Relaxed surfaces of FeNiAl2 (P4/mmm)

Miller indices refer to the conventional cell with roughly a = 4.1 Å, c = 2.9 Å. A slab's termination, or an adsorbate's site, needn't be the most stable one. Unless it was free, the lattice is the bulk crystal's, which may come from another functional.

A (100) slab (12 Al, 6 Fe and 6 Ni atoms, net moment 0.6 μB), relaxed in r2SCAN with the first 8 atoms held:
24
Lattice="4.9814 0 0 -1.627 4.7082 0 0 0 24.2827" pbc="T T F"
Al 0.839 1.177 11.127
Ni 3.329 1.177 11.127
Ni 0.025 3.531 11.127
Al 2.516 3.531 11.127
Fe 0 0 13.156
Al 2.491 0 13.156
Al -0.813 2.354 13.156
Fe 1.677 2.354 13.156
Al 0.839 1.178 7.037
Al 2.515 3.531 7.037
Ni 3.33 1.177 7.149
Ni 0.025 3.531 7.149
Fe 0 0 9.103
Al 2.491 0 9.108
Al -0.813 2.354 9.108
Fe 1.677 2.354 9.105
Al 0.832 1.168 15.196
Ni 3.325 1.18 15.167
Ni 0.03 3.528 15.167
Al 2.522 3.54 15.196
Al 2.491 0 17.216
Al -0.813 2.354 17.216
Fe 1.677 2.354 17.247
Fe 0 0 17.41

A (111) slab (12 Al, 6 Fe and 6 Ni atoms), relaxed in r2SCAN:
24
Lattice="4.9814 0 0 -1.6772 4.6906 0 0 0 24.3208" pbc="T T F"
Al 0.923 1.046 6.991
Fe 0.149 3.404 7.041
Al 2.63 3.47 6.991
Ni 3.409 1.107 7.165
Al 2.537 0 9.144
Al -0.823 2.301 9.144
Fe 1.664 2.337 9.051
Ni -1.627 4.655 9.104
Al 0.871 1.156 11.129
Ni 0.02 3.495 11.144
Al 2.509 3.481 11.129
Fe 3.357 1.144 11.164
Al -0.783 2.32 13.191
Ni 1.707 2.307 13.177
Al 0.856 4.646 13.191
Fe -1.63 4.657 13.157
Al 0.867 1.11 15.177
Ni 3.354 1.146 15.217
Al 2.551 3.5 15.177
Fe 0.064 3.464 15.269
Ni 4.977 0.003 17.157
Al 2.482 0.065 17.329
Al 4.079 2.332 17.329
Fe 1.579 2.397 17.28

A (101) slab (20 Al, 10 Fe and 10 Ni atoms), relaxed in r2SCAN:
40
Lattice="4.9814 0 0 0 8.1141 0 0 0 25.9106" pbc="T T F"
Al 0.836 0 7.125
Fe 3.353 0 7.169
Al 2.435 2.073 8.201
Al 2.435 6.041 8.201
Ni 4.934 1.971 8.349
Ni 4.934 6.143 8.349
Fe 1.509 4.057 9.338
Al 4.036 4.057 9.273
Fe 1.675 0 9.45
Al 4.155 0 9.506
Al 0.786 2.011 10.614
Ni 3.267 2.061 10.584
Al 0.786 6.104 10.614
Ni 3.267 6.053 10.584
Fe 4.918 4.057 11.73
Al 2.449 0 11.772
Fe 4.94 0 11.814
Al 2.438 4.057 11.803
Ni 1.602 2.028 12.955
Al 4.092 2.047 12.955
Ni 1.602 6.086 12.955
Al 4.092 6.067 12.955
Al 0.754 0 14.139
Fe 3.245 0 14.097
Al 0.765 4.057 14.108
Fe 3.267 4.057 14.181
Al 2.418 2.011 15.297
Ni 4.918 2.061 15.326
Al 2.418 6.104 15.297
Ni 4.918 6.053 15.326
Al 4.03 0 16.405
Fe 1.528 0 16.461
Fe 1.695 4.057 16.572
Al 4.149 4.057 16.638
Ni 3.251 1.971 17.561
Ni 3.251 6.143 17.561
Al 0.769 2.073 17.71
Al 0.769 6.041 17.71
Fe 4.832 0 18.742
Al 2.368 0 18.785

A (211) slab (28 Al, 14 Fe and 14 Ni atoms), relaxed in r2SCAN:
56
Lattice="4.9814 0 0 -1.7274 12.4302 0 0 0 24.897" pbc="T T F"
Al 0.874 8.362 7.124
Ni 3.438 8.538 7.257
Al 0.909 4.507 7.806
Fe 0.057 10.638 7.764
Al 2.534 10.673 7.82
Fe 3.403 4.475 7.906
Al 0.863 0.401 8.542
Ni -0.067 6.636 8.573
Al 2.466 6.694 8.567
Ni 3.354 0.34 8.696
Fe -0.069 2.617 9.215
Al 2.439 2.574 9.261
Fe 1.645 8.892 9.387
Al -0.838 8.851 9.462
Ni 1.68 4.843 10.122
Al 4.178 4.873 10.182
Al 0.786 11.077 10.17
Ni 3.284 11.083 10.168
Fe 1.658 0.876 10.891
Al 4.164 0.871 10.928
Al 0.808 7.07 10.873
Fe 3.29 7.071 10.922
Ni 3.317 3.078 11.639
Al 0.839 3.078 11.684
Ni -0.01 9.299 11.717
Al 2.472 9.296 11.69
Fe 0.01 5.295 12.448
Al 2.492 5.282 12.441
Fe 1.617 11.513 12.449
Al -0.865 11.526 12.456
Al 2.516 1.3 13.213
Al -0.844 7.513 13.207
Ni 1.637 7.509 13.18
Ni 0.038 1.3 13.258
Fe 1.697 3.502 14.006
Al 4.172 3.507 13.969
Al 0.82 9.739 14.024
Fe 3.319 9.738 13.975
Al 0.841 5.732 14.727
Ni 3.325 5.726 14.729
Al 2.431 11.935 14.715
Ni -0.052 11.965 14.775
Al 2.465 7.957 15.435
Fe -0.018 7.916 15.51
Al 0.916 1.804 15.636
Fe 3.424 1.761 15.682
Ni 0.001 4.039 16.201
Al -0.838 10.114 16.33
Ni 1.695 10.173 16.324
Al 2.493 3.977 16.355
Fe 3.206 12.333 16.991
Al 4.075 6.135 17.077
Fe 1.57 6.171 17.134
Al 0.719 12.302 17.092
Ni 3.171 8.27 17.64
Al 0.753 8.447 17.773
